Relaxed structures from a DFT study of an O vacancy in a stack of monoclinic HfO2(010) between TiN(001) electrodes with 3.7 more O per nm²

They can include metastable forms and reference structures, such as a clean host or a free molecule. Learned potentials proposed many of the starting structures, and made any amorphous part.

A periodic cell (Hf56N60O119Ti60, net moment 0.1 μB), relaxed in r2SCAN:
295
Lattice="10.59 0 0 3.6134 10.0883 0 -0.6001 1.0899 30.2853" pbc="T T T"
N 8.744 0.357 0.046
Ti 4.943 3.271 -0.002
N 4.664 1.216 0.102
N 11.129 2.066 0.1
N 7.011 2.896 0.104
N 2.921 3.761 0.066
N 9.381 4.549 0.122
N 11.786 6.221 0.082
N 7.649 7.096 0.094
N 3.511 7.977 0.071
N 10.005 8.759 0.14
N 5.9 9.667 0.091
N 5.293 5.442 0.162
N 6.713 0.796 2.125
N 2.596 1.646 2.117
N 9.075 2.473 2.122
N 4.96 3.317 2.123
N 11.448 4.156 2.123
N 3.227 5.854 2.126
N 9.701 6.662 2.124
N 5.588 7.544 2.112
N 12.06 8.351 2.118
N 7.957 9.203 2.145
N 3.836 10.053 2.112
Ti 8.766 0.364 2.163
Ti 4.658 1.2 2.184
Ti 11.129 2.063 2.161
Ti 7.017 2.91 2.189
Ti 2.903 3.751 2.175
Ti 9.389 4.563 2.186
N 7.33 4.998 2.152
Ti 5.287 5.435 2.2
Ti 11.76 6.244 2.186
Ti 7.642 7.103 2.194
Ti 3.528 7.967 2.18
Ti 10.005 8.768 2.193
Ti 5.896 9.644 2.175
Ti 4.96 3.316 4.249
Ti 5.587 7.537 4.237
N 8.765 0.376 4.274
Ti 6.713 0.791 4.28
N 4.652 1.218 4.273
Ti 2.591 1.646 4.267
N 11.13 2.061 4.273
Ti 9.081 2.468 4.256
N 7.021 2.895 4.281
N 2.908 3.746 4.267
Ti 11.448 4.155 4.297
N 9.388 4.572 4.277
Ti 7.329 4.987 4.31
N 5.276 5.425 4.279
Ti 3.223 5.852 4.281
N 11.754 6.262 4.274
Ti 9.694 6.672 4.266
N 7.641 7.099 4.27
N 3.529 7.953 4.27
Ti 12.06 8.37 4.254
N 10.009 8.779 4.282
Ti 7.958 9.209 4.297
N 5.897 9.63 4.266
Ti 3.837 10.056 4.295
Ti 7.626 7.09 6.347
Ti 8.767 0.374 6.386
N 6.709 0.79 6.43
Ti 4.646 1.236 6.362
N 2.592 1.64 6.422
Ti 0.541 2.074 6.385
N 9.082 2.472 6.437
Ti 7.021 2.88 6.372
N 4.961 3.321 6.402
Ti 2.913 3.758 6.357
N 11.448 4.173 6.43
Ti 9.39 4.558 6.368
N 7.328 4.98 6.436
Ti 5.272 5.422 6.356
N 3.217 5.862 6.429
Ti 11.75 6.279 6.361
N 9.69 6.671 6.42
N 5.586 7.525 6.396
Ti 3.532 7.958 6.363
N 12.06 8.368 6.427
Ti 10.013 8.776 6.372
N 7.957 9.208 6.422
Ti 5.902 9.613 6.358
N 3.843 10.052 6.427
N 8.767 0.373 8.446
N 4.641 1.219 8.438
N 2.913 3.765 8.412
N 7.62 7.085 8.383
N 3.538 7.973 8.429
N 5.908 9.626 8.444
N 0.563 2.079 8.509
N 7.019 2.857 8.46
N 9.405 4.55 8.474
N 5.266 5.427 8.459
N 11.723 6.303 8.464
N 9.997 8.764 8.485
Ti 7.972 9.252 8.548
Ti 6.743 0.846 8.572
Ti 2.569 1.6 8.555
Ti 4.858 3.334 8.648
Ti 11.497 4.24 8.584
Ti 7.296 4.905 8.569
Ti 3.252 5.943 8.58
Ti 9.634 6.622 8.56
Ti 3.823 9.979 8.567
Ti 9.163 2.489 8.666
Ti 5.692 7.503 8.656
Ti 11.972 8.351 8.689
O 9.236 6.665 10.449
O 4.807 3.25 10.451
O 1.212 4.268 10.534
O 7.3 4.516 10.503
O 3.176 6.394 10.495
O 5.776 7.575 10.47
O 8.166 9.337 10.51
O 6.978 0.903 10.579
O 2.377 1.506 10.551
O 9.39 2.261 10.588
O 11.745 8.569 10.603
O 3.619 9.858 10.562
Hf 0.747 2.477 11.39
Hf 6.408 2.738 11.428
Hf 9.808 8.377 11.41
Hf 4.162 8.033 11.468
Hf 12.416 10.473 11.626
Hf 7.106 10.474 11.884
Hf 2.501 5.27 12.026
Hf 8.09 5.639 11.955
O 5.063 1.497 12.549
O 10.276 1.445 12.782
O 9.646 6.792 12.797
O 5.637 9.166 12.785
O 3.984 6.583 12.884
O 10.984 9.262 12.932
O 7.665 1.707 13
O 1.116 3.941 12.987
O 6.491 4.093 12.98
O 9.068 4.288 13.027
O 2.95 9.066 12.959
O 8.345 9.132 13.042
O 2.318 1.586 13.144
O 3.724 4.114 13.096
O 6.84 6.609 13.159
Hf 5.214 5.402 13.999
Hf 10.559 5.431 14.018
Hf 4.411 10.421 14.023
Hf 9.722 10.517 14.008
Hf 7.906 3.225 14.446
Hf 7.057 8.194 14.448
Hf 12.347 8.222 14.448
Hf 2.565 3.15 14.509
O 0.926 2.017 15.242
O 6.234 2.106 15.156
O 5.395 7.11 15.189
O 10.738 7.118 15.178
O 9.345 4.527 15.54
O 3.188 9.553 15.504
O 5.859 9.576 15.516
O 8.511 9.596 15.518
O 11.147 9.599 15.534
O 1.381 4.532 15.577
O 4.05 4.529 15.562
O 6.691 4.563 15.568
O 8.847 2.061 15.849
O 8.044 7.112 15.841
O 3.592 2.042 15.855
O 2.727 7.1 15.851
Hf 10.542 3.136 16.61
Hf 5.266 3.154 16.61
Hf 4.414 8.17 16.598
Hf 9.726 8.198 16.585
Hf 2.655 5.414 17.046
Hf 7.957 5.421 17.044
Hf 7.122 10.45 17.033
Hf 12.402 10.468 17.044
O 5.203 1.435 17.742
O 9.664 6.486 17.729
O 10.472 1.437 17.762
O 4.355 6.481 17.751
O 1.22 4.024 18.092
O 6.519 4.031 18.092
O 3.028 9.065 18.143
O 5.682 9.071 18.062
O 8.331 9.06 18.14
O 10.977 9.08 18.069
O 3.87 4.019 18.157
O 9.158 4.032 18.162
O 2.556 1.435 18.483
O 7.845 1.446 18.491
O 7.011 6.485 18.487
O 12.305 6.481 18.495
Hf 5.298 5.41 19.198
Hf 10.591 5.414 19.194
Hf 4.46 10.452 19.186
Hf 9.755 10.46 19.193
Hf 2.594 3.147 19.625
Hf 7.89 3.159 19.639
Hf 7.055 8.2 19.62
Hf 12.348 8.196 19.627
O 0.891 2.074 20.332
O 6.179 2.085 20.336
O 5.346 7.126 20.326
O 10.632 7.132 20.321
O 1.372 4.529 20.747
O 4.025 4.542 20.668
O 9.324 4.545 20.679
O 3.189 9.582 20.661
O 5.831 9.578 20.727
O 8.478 9.59 20.657
O 11.128 9.584 20.736
O 6.671 4.539 20.759
O 3.53 2.087 21.081
O 8.851 2.086 21.064
O 2.699 7.119 21.068
O 7.995 7.13 21.069
Hf 10.539 3.145 21.782
Hf 5.229 3.159 21.787
Hf 4.392 8.188 21.768
Hf 9.692 8.196 21.778
Hf 2.633 5.405 22.219
Hf 7.937 5.442 22.227
Hf 7.082 10.457 22.21
Hf 12.392 10.476 22.216
O -0.114 1.458 22.971
O 5.142 1.482 22.964
O 4.322 6.49 22.955
O 9.624 6.51 22.964
O 1.21 3.999 23.288
O 3.84 4.011 23.297
O 6.491 4.035 23.306
O 9.168 4.059 23.321
O 3.002 9.075 23.284
O 5.647 9.052 23.25
O 8.299 9.081 23.257
O 10.964 9.072 23.261
O 7.806 1.507 23.585
O 1.636 6.492 23.591
O 6.96 6.498 23.638
O 2.503 1.404 23.676
Hf 9.776 10.465 24.319
Hf 5.283 5.42 24.368
Hf 10.603 5.402 24.382
Hf 4.428 10.387 24.378
Hf 2.618 3.092 24.807
Hf 7.93 3.206 24.799
Hf 7.102 8.223 24.816
Hf 12.378 8.171 24.802
O 5.486 7.009 25.638
O 10.769 7.106 25.637
O 6.407 1.947 25.683
O 8.585 9.526 25.727
O 1.054 1.815 25.823
O 4 4.459 25.77
O 3.251 9.322 25.796
O 11.206 9.686 25.835
O 1.355 4.341 25.892
O 9.365 4.569 25.862
O 5.818 9.514 25.855
O 9.038 2.091 26.04
O 6.694 4.45 26.049
O 2.783 6.794 25.989
O 8.21 7.078 26.027
O 3.655 2.023 26.288
Hf 9.781 8.358 26.83
Hf 5.224 3.138 26.944
Hf 4.261 7.981 26.86
Hf 10.502 3.146 27.197
Hf 7.958 1.046 27.411
Hf 2.542 5.251 27.39
Hf 8.131 5.581 27.364
Hf 5.93 10.878 27.399
O 9.895 1.264 28.24
O 11.188 5.054 28.216
O 6.338 2.017 28.277
O 1.72 2.605 28.256
O 8.714 3.759 28.271
O 4.153 4.281 28.312
O 5.028 9.104 28.334
O 11.086 9.355 28.296
O 6.521 6.027 28.37
O 3.069 6.967 28.367
O 9.116 7.238 28.364
O 7.527 10.34 28.378
Ti 10.943 5.265 30.12
Ti 6.622 6.109 30.183
Ti 11.407 9.376 30.25
Ti 7.463 10.279 30.186
Ti 3.15 11.124 30.153
Ti 6.138 1.927 30.275
Ti 1.961 2.678 30.259
Ti 8.5 3.637 30.26
Ti 2.684 6.996 30.261
Ti 9.062 7.671 30.268
Ti 5.024 8.71 30.258

A periodic cell (Hf56N60O119Ti60), relaxed in r2SCAN:
295
Lattice="10.59 0 0 3.6134 10.0883 0 -0.6001 1.0899 30.2853" pbc="T T T"
N 4.65 1.189 0.087
N 11.116 2.041 0.111
N 7 2.863 0.103
N 2.912 3.73 0.068
N 9.366 4.522 0.121
N 11.776 6.184 0.091
N 7.637 7.063 0.098
N 3.502 7.939 0.084
N 9.992 8.719 0.134
N 5.901 9.638 0.072
N 5.282 5.4 0.167
Ti 8.745 0.329 2.142
N 6.698 0.757 2.122
N 2.581 1.61 2.125
N 9.059 2.431 2.13
N 4.948 3.275 2.137
N 11.431 4.117 2.135
N 3.211 5.813 2.137
N 9.685 6.623 2.134
N 5.573 7.504 2.114
N 12.043 8.315 2.131
N 7.943 9.166 2.147
N 3.822 10.014 2.115
Ti 4.65 1.162 2.173
Ti 11.111 2.03 2.155
Ti 6.999 2.865 2.186
Ti 2.889 3.709 2.177
Ti 9.371 4.519 2.188
N 7.314 4.958 2.165
Ti 5.275 5.395 2.203
Ti 11.74 6.204 2.189
Ti 7.625 7.066 2.197
Ti 3.519 7.921 2.18
Ti 9.985 8.733 2.186
Ti 5.885 9.605 2.168
Ti 5.565 7.49 4.23
N 8.742 0.33 4.274
Ti 6.692 0.744 4.267
N 4.634 1.169 4.272
Ti 2.571 1.597 4.274
N 11.107 2.014 4.282
Ti 9.056 2.421 4.279
N 6.999 2.848 4.29
Ti 4.941 3.268 4.278
N 2.885 3.695 4.267
Ti 11.426 4.102 4.3
N 9.364 4.524 4.289
Ti 7.31 4.941 4.32
N 5.255 5.378 4.279
Ti 3.198 5.802 4.297
N 11.73 6.212 4.275
Ti 9.67 6.628 4.272
N 7.619 7.054 4.279
N 3.508 7.905 4.272
Ti 12.036 8.322 4.274
N 9.987 8.732 4.282
Ti 7.942 9.161 4.304
N 5.877 9.581 4.262
Ti 3.813 10.012 4.29
Ti 8.724 0.33 6.397
N 6.68 0.735 6.433
Ti 4.632 1.168 6.369
N 2.571 1.578 6.399
Ti 11.094 2.007 6.412
N 9.047 2.419 6.444
Ti 6.993 2.828 6.397
N 4.936 3.269 6.426
Ti 2.89 3.692 6.358
N 11.417 4.104 6.447
Ti 9.355 4.511 6.384
N 7.301 4.932 6.445
Ti 5.258 5.387 6.356
N 3.187 5.802 6.392
Ti 11.706 6.208 6.364
N 9.658 6.62 6.429
Ti 7.593 7.042 6.362
N 5.552 7.473 6.396
Ti 3.509 7.909 6.366
N 12.034 8.31 6.433
Ti 9.979 8.722 6.381
N 7.933 9.148 6.424
Ti 5.886 9.54 6.353
N 3.813 9.997 6.412
N 8.728 0.306 8.433
N 2.889 3.699 8.421
N 5.235 5.385 8.448
Ti 3.2 5.833 8.444
N 7.57 7.041 8.424
N 5.879 9.548 8.406
N 4.628 1.168 8.458
Ti 2.607 1.526 8.479
N 9.376 4.499 8.485
N 11.679 6.216 8.453
N 3.496 7.91 8.521
Ti 3.803 9.946 8.509
Ti 6.68 0.753 8.58
N 0.53 1.994 8.613
Ti 9.053 2.438 8.606
N 6.957 2.805 8.58
Ti 4.864 3.287 8.561
Ti 11.458 4.141 8.579
Ti 7.257 4.913 8.573
Ti 9.638 6.564 8.566
Ti 11.969 8.295 8.566
N 9.983 8.705 8.551
Ti 7.937 9.148 8.554
Ti 5.613 7.477 8.716
O 2.519 1.314 10.425
O 2.991 6.052 10.372
O 7.322 4.578 10.502
O 9.262 6.675 10.452
O 5.472 7.632 10.508
O 8.122 9.251 10.514
O 3.638 9.968 10.547
O 6.888 0.718 10.622
O 9.152 2.186 10.55
O 4.702 3.421 10.579
O 1.261 3.872 10.617
O 11.967 8.458 10.656
Hf 0.664 2 10.988
Hf 3.636 7.812 11.181
Hf 6.476 2.76 11.339
Hf 9.869 8.405 11.361
Hf 3.071 4.497 11.58
Hf 12.367 10.438 11.599
Hf 7.201 10.491 11.87
Hf 8.23 5.611 11.966
O 5.134 1.517 12.51
O 4.041 6.297 12.566
O 10.282 1.361 12.684
O 9.877 6.78 12.736
O 2.242 1.891 12.905
O 6.677 4.145 12.896
O 3.051 8.878 12.916
O 7.689 1.747 12.957
O 9.262 4.272 13.049
O 8.522 9.115 12.996
O 11.09 9.286 12.953
O 5.904 9.398 12.992
O 1.653 4.751 13.129
O 6.998 6.654 13.139
O 4.115 3.858 13.202
Hf 5.308 5.462 13.905
Hf 4.536 10.574 13.99
Hf 9.78 10.579 13.973
Hf 10.633 5.466 14.075
Hf 7.962 3.27 14.423
Hf 7.109 8.29 14.4
Hf 2.633 3.329 14.489
Hf 12.428 8.464 14.519
O 6.275 2.176 15.121
O 5.403 7.217 15.064
O 10.858 7.231 15.121
O 0.974 2.164 15.156
O 6.744 4.623 15.523
O 9.386 4.602 15.535
O 4.076 4.676 15.545
O 3.241 9.703 15.458
O 8.544 9.671 15.474
O 5.89 9.658 15.578
O 11.19 9.738 15.554
O 1.394 4.616 15.665
O 3.613 2.144 15.837
O 2.779 7.212 15.822
O 8.093 7.183 15.834
O 8.901 2.142 15.853
Hf 5.298 3.24 16.564
Hf 10.592 3.219 16.63
Hf 4.483 8.255 16.563
Hf 9.758 8.263 16.574
Hf 7.994 5.49 17.025
Hf 7.167 10.54 17.027
Hf 2.713 5.513 17.051
Hf 12.45 10.573 17.076
O 5.265 1.513 17.702
O 10.548 1.506 17.74
O 9.727 6.546 17.693
O 4.434 6.568 17.712
O 1.257 4.092 18.125
O 3.906 4.105 18.142
O 6.556 4.104 18.057
O 9.197 4.1 18.149
O 3.073 9.14 18.117
O 5.728 9.133 18.075
O 8.378 9.13 18.109
O 11.016 9.151 18.058
O 2.609 1.503 18.488
O 7.898 1.518 18.508
O 7.068 6.545 18.485
O 1.765 6.557 18.5
Hf 5.337 5.472 19.188
Hf 10.626 5.482 19.2
Hf 4.508 10.506 19.194
Hf 9.783 10.529 19.183
Hf 2.62 3.225 19.623
Hf 7.917 3.24 19.639
Hf 7.086 8.265 19.609
Hf 12.378 8.271 19.625
O 0.909 2.141 20.32
O 6.189 2.167 20.297
O 5.368 7.19 20.308
O 10.653 7.207 20.304
O 3.215 9.637 20.648
O 8.498 9.647 20.629
O 4.045 4.606 20.653
O 6.691 4.609 20.738
O 9.346 4.608 20.668
O 5.852 9.635 20.725
O 11.146 9.655 20.729
O 1.389 4.597 20.755
O 3.529 2.154 21.088
O 8.855 2.155 21.073
O 2.708 7.181 21.077
O 8.008 7.191 21.071
Hf 5.243 3.213 21.776
Hf 10.555 3.199 21.783
Hf 4.41 8.231 21.77
Hf 9.705 8.253 21.778
Hf 2.647 5.46 22.234
Hf 7.952 5.499 22.232
Hf 7.096 10.514 22.206
Hf 12.41 10.528 22.218
O 5.188 1.497 22.88
O 4.346 6.527 22.948
O -0.082 1.501 22.953
O 9.645 6.555 22.95
O 5.655 9.093 23.249
O 8.303 9.123 23.248
O 1.223 4.045 23.29
O 3.855 4.047 23.298
O 6.51 4.091 23.276
O 9.175 4.106 23.325
O 3.012 9.121 23.287
O 10.979 9.113 23.258
O 7.845 1.531 23.602
O 1.647 6.538 23.606
O 6.976 6.541 23.649
O 2.532 1.435 23.696
Hf 9.765 10.514 24.316
Hf 5.297 5.444 24.375
Hf 10.607 5.443 24.386
Hf 4.431 10.42 24.381
Hf 2.622 3.128 24.819
Hf 7.911 3.232 24.8
Hf 12.351 8.232 24.811
Hf 7.093 8.271 24.821
O 6.217 2.114 25.465
O 5.465 7.049 25.624
O 10.734 7.17 25.623
O 8.564 9.572 25.713
O 1.008 1.858 25.814
O 3.995 4.498 25.773
O 3.23 9.365 25.801
O 1.348 4.378 25.891
O 9.371 4.592 25.865
O 5.794 9.556 25.862
O 11.168 9.771 25.873
O 2.735 6.836 26.009
O 8.93 2.122 26.119
O 6.703 4.504 26.058
O 8.181 7.124 26.052
O 3.593 2.064 26.338
Hf 9.757 8.413 26.839
Hf 5.222 3.142 26.934
Hf 4.232 7.998 26.852
Hf 10.501 3.177 27.198
Hf 2.53 5.259 27.401
Hf 8.136 5.597 27.361
Hf 5.872 10.899 27.433
Hf 8.067 1.027 27.583
O 10.017 1.25 28.249
O 6.344 1.983 28.215
O 11.169 5.059 28.224
O 1.722 2.653 28.265
O 8.713 3.75 28.282
O 4.15 4.296 28.314
O 5.018 9.068 28.342
O 11.12 9.294 28.313
O 6.526 6.011 28.381
O 3.068 6.962 28.381
O 9.113 7.255 28.368
O 7.491 10.315 28.364
Ti 10.928 5.238 30.144
N 8.139 1.406 30.246
Ti 6.616 6.072 30.186
Ti 7.441 10.247 30.169
Ti 3.162 11.096 30.212
Ti 6.126 1.893 30.278
Ti 1.962 2.661 30.265
Ti 8.492 3.608 30.252
Ti 4.329 4.337 30.266
Ti 2.674 6.959 30.267
Ti 9.047 7.645 30.266
Ti 5.015 8.672 30.258
Ti 11.407 9.329 30.265

A periodic cell (Hf56N60O119Ti60), relaxed in r2SCAN:
295
Lattice="10.59 0 0 3.6134 10.0883 0 -0.6001 1.0899 30.2853" pbc="T T T"
N 8.722 0.331 0.025
Ti 6.711 0.809 0.002
Ti 4.914 3.249 -0.001
N 4.638 1.189 0.098
N 11.102 2.039 0.102
N 6.987 2.872 0.109
N 2.901 3.733 0.066
N 9.353 4.522 0.112
N 11.766 6.195 0.084
N 7.625 7.068 0.096
N 3.486 7.951 0.078
N 9.983 8.728 0.142
N 5.882 9.639 0.088
N 5.27 5.404 0.164
N 6.686 0.763 2.135
N 2.568 1.613 2.128
N 9.047 2.437 2.133
N 4.934 3.279 2.14
N 11.419 4.121 2.132
N 3.2 5.819 2.135
N 9.674 6.627 2.134
N 5.56 7.509 2.114
N 12.031 8.319 2.131
N 3.809 10.019 2.121
Ti 8.737 0.334 2.158
Ti 4.634 1.165 2.183
Ti 11.099 2.029 2.156
Ti 6.989 2.873 2.189
Ti 2.876 3.714 2.175
Ti 9.361 4.523 2.186
N 7.302 4.963 2.164
Ti 5.263 5.402 2.2
Ti 11.731 6.21 2.186
Ti 7.613 7.069 2.196
Ti 3.503 7.933 2.18
Ti 9.978 8.736 2.194
N 7.932 9.168 2.151
Ti 5.867 9.608 2.174
Ti 5.554 7.493 4.229
N 8.732 0.334 4.28
Ti 6.68 0.749 4.278
N 4.623 1.173 4.277
Ti 2.561 1.602 4.275
N 11.097 2.018 4.285
Ti 9.045 2.427 4.281
N 6.989 2.853 4.295
Ti 4.93 3.273 4.277
N 2.874 3.699 4.268
Ti 11.416 4.107 4.301
N 9.354 4.529 4.289
Ti 7.299 4.945 4.323
N 5.245 5.383 4.279
Ti 3.188 5.805 4.296
N 11.719 6.216 4.275
Ti 9.66 6.63 4.267
N 7.608 7.057 4.28
N 3.497 7.909 4.274
Ti 12.026 8.324 4.282
N 9.977 8.736 4.288
Ti 7.932 9.164 4.308
N 5.866 9.584 4.266
Ti 3.803 10.015 4.304
Ti 8.714 0.334 6.398
N 6.67 0.739 6.44
Ti 4.622 1.171 6.371
N 2.561 1.582 6.402
Ti 11.085 2.012 6.415
N 9.038 2.424 6.447
Ti 6.983 2.833 6.402
N 4.927 3.273 6.428
Ti 2.881 3.696 6.362
N 11.409 4.108 6.447
Ti 9.347 4.513 6.386
N 7.292 4.936 6.446
Ti 5.248 5.391 6.359
N 3.177 5.805 6.392
Ti 11.697 6.212 6.366
N 9.648 6.623 6.429
Ti 7.585 7.045 6.364
N 5.543 7.476 6.397
Ti 3.501 7.911 6.367
N 12.024 8.313 6.437
Ti 9.97 8.725 6.383
N 7.923 9.151 6.427
Ti 5.876 9.543 6.356
N 3.805 10 6.418
N 8.719 0.309 8.437
N 2.881 3.702 8.426
Ti 3.192 5.836 8.447
N 7.562 7.044 8.427
N 5.872 9.551 8.41
N 4.62 1.172 8.461
Ti 2.6 1.528 8.483
N 9.367 4.503 8.487
N 5.226 5.388 8.45
N 11.67 6.218 8.454
N 3.488 7.912 8.523
Ti 3.794 9.949 8.51
Ti 6.673 0.756 8.583
N 0.522 1.997 8.615
Ti 9.043 2.441 8.609
N 6.95 2.808 8.583
Ti 4.856 3.289 8.563
Ti 11.451 4.144 8.578
Ti 7.249 4.916 8.573
Ti 9.63 6.567 8.57
Ti 11.96 8.298 8.568
N 9.976 8.706 8.552
Ti 7.929 9.151 8.556
Ti 5.605 7.479 8.718
O 2.512 1.316 10.432
O 2.983 6.055 10.376
O 7.317 4.581 10.507
O 9.258 6.677 10.456
O 5.466 7.634 10.509
O 8.119 9.253 10.519
O 3.631 9.968 10.548
O 6.883 0.719 10.626
O 9.142 2.189 10.554
O 4.699 3.422 10.584
O 1.257 3.874 10.623
O 11.962 8.46 10.659
Hf 0.654 2.004 10.982
Hf 3.631 7.813 11.183
Hf 6.475 2.761 11.341
Hf 9.866 8.406 11.366
Hf 3.068 4.499 11.582
Hf 12.364 10.438 11.602
Hf 7.198 10.492 11.876
Hf 8.229 5.61 11.969
O 5.135 1.517 12.515
O 4.041 6.298 12.568
O 10.285 1.364 12.684
O 9.877 6.779 12.739
O 2.253 1.883 12.923
O 6.678 4.143 12.902
O 3.05 8.881 12.919
O 7.69 1.746 12.961
O 8.522 9.115 13.001
O 11.089 9.285 12.957
O 5.904 9.393 12.994
O 9.263 4.271 13.053
O 1.654 4.746 13.133
O 6.998 6.653 13.142
O 4.114 3.859 13.204
Hf 5.308 5.461 13.906
Hf 4.537 10.573 13.99
Hf 9.781 10.579 13.976
Hf 10.634 5.465 14.077
Hf 7.964 3.269 14.427
Hf 7.111 8.289 14.403
Hf 2.637 3.325 14.493
Hf 12.431 8.463 14.522
O 6.279 2.174 15.127
O 5.405 7.215 15.068
O 10.862 7.229 15.124
O 0.976 2.161 15.161
O 6.747 4.621 15.528
O 9.389 4.6 15.539
O 4.081 4.674 15.549
O 3.244 9.702 15.462
O 8.547 9.669 15.48
O 5.893 9.656 15.581
O 11.194 9.736 15.558
O 1.397 4.614 15.669
O 3.618 2.143 15.842
O 2.783 7.21 15.824
O 8.096 7.182 15.837
O 8.905 2.14 15.856
Hf 5.302 3.238 16.568
Hf 10.596 3.217 16.633
Hf 4.487 8.254 16.565
Hf 9.762 8.261 16.576
Hf 7.999 5.488 17.028
Hf 7.173 10.537 17.03
Hf 2.718 5.51 17.053
Hf 12.454 10.572 17.078
O -0.04 1.505 17.748
O 5.267 1.514 17.712
O 9.731 6.545 17.697
O 4.438 6.566 17.717
O 1.264 4.088 18.129
O 3.912 4.103 18.145
O 6.561 4.101 18.064
O 3.078 9.138 18.119
O 5.734 9.13 18.078
O 8.383 9.128 18.116
O 11.02 9.149 18.061
O 9.202 4.099 18.153
O 2.613 1.5 18.489
O 7.899 1.518 18.509
O 7.073 6.543 18.489
O 1.769 6.556 18.499
Hf 5.343 5.471 19.19
Hf 10.633 5.479 19.201
Hf 4.515 10.504 19.195
Hf 9.79 10.527 19.187
Hf 2.631 3.219 19.627
Hf 7.924 3.237 19.643
Hf 7.094 8.263 19.613
Hf 12.386 8.268 19.625
O 0.925 2.133 20.329
O 6.205 2.155 20.319
O 5.378 7.187 20.313
O 10.663 7.201 20.308
O 3.222 9.636 20.649
O 8.508 9.646 20.639
O 4.056 4.599 20.658
O 6.699 4.604 20.747
O 9.355 4.604 20.672
O 5.862 9.634 20.728
O 11.155 9.65 20.731
O 1.399 4.592 20.755
O 3.551 2.144 21.087
O 8.871 2.149 21.068
O 2.719 7.177 21.072
O 8.018 7.186 21.072
Hf 5.252 3.209 21.785
Hf 10.566 3.194 21.784
Hf 4.417 8.231 21.77
Hf 9.715 8.247 21.778
Hf 2.656 5.458 22.229
Hf 7.961 5.496 22.233
Hf 7.105 10.51 22.215
Hf 12.415 10.529 22.219
O 5.173 1.52 22.944
O -0.086 1.501 22.963
O 4.349 6.53 22.951
O 9.649 6.554 22.958
O 5.666 9.091 23.248
O 1.232 4.039 23.291
O 3.86 4.052 23.297
O 6.514 4.078 23.293
O 9.186 4.104 23.323
O 3.017 9.118 23.281
O 8.316 9.124 23.252
O 10.984 9.114 23.258
O 7.829 1.543 23.587
O 1.65 6.532 23.596
O 6.978 6.537 23.642
O 2.525 1.44 23.683
Hf 9.788 10.504 24.322
Hf 5.302 5.446 24.376
Hf 10.615 5.434 24.389
Hf 4.441 10.417 24.38
Hf 2.629 3.126 24.814
Hf 7.938 3.24 24.805
Hf 12.377 8.212 24.806
Hf 7.11 8.258 24.82
O 6.379 2.005 25.643
O 5.483 7.044 25.631
O 10.76 7.146 25.631
O 8.588 9.558 25.72
O 1.051 1.843 25.819
O 4.004 4.492 25.771
O 3.257 9.347 25.793
O 11.202 9.726 25.847
O 1.355 4.367 25.892
O 9.37 4.594 25.866
O 5.821 9.546 25.85
O 6.697 4.487 26.04
O 2.761 6.822 26.002
O 8.198 7.107 26.045
O 9.021 2.109 26.054
O 3.647 2.054 26.307
Hf 9.772 8.388 26.837
Hf 5.23 3.164 26.947
Hf 4.249 7.993 26.86
Hf 10.502 3.152 27.206
Hf 2.525 5.263 27.403
Hf 8.151 5.598 27.383
Hf 5.925 10.891 27.406
Hf 7.975 1.065 27.453
O 9.909 1.254 28.243
O 11.165 5.046 28.222
O 6.316 2.009 28.268
O 1.708 2.606 28.263
O 8.69 3.734 28.265
O 4.135 4.286 28.316
O 5.021 9.097 28.336
O 11.087 9.353 28.299
O 6.518 6.013 28.368
O 3.059 6.97 28.377
O 9.116 7.251 28.367
O 7.516 10.319 28.376
Ti 10.921 5.238 30.149
Ti 6.6 6.076 30.182
Ti 11.388 9.348 30.247
Ti 7.437 10.25 30.182
Ti 3.129 11.102 30.171
Ti 1.947 2.65 30.275
Ti 8.477 3.609 30.257
Ti 2.66 6.969 30.268
Ti 9.038 7.648 30.282
Ti 5.005 8.687 30.263
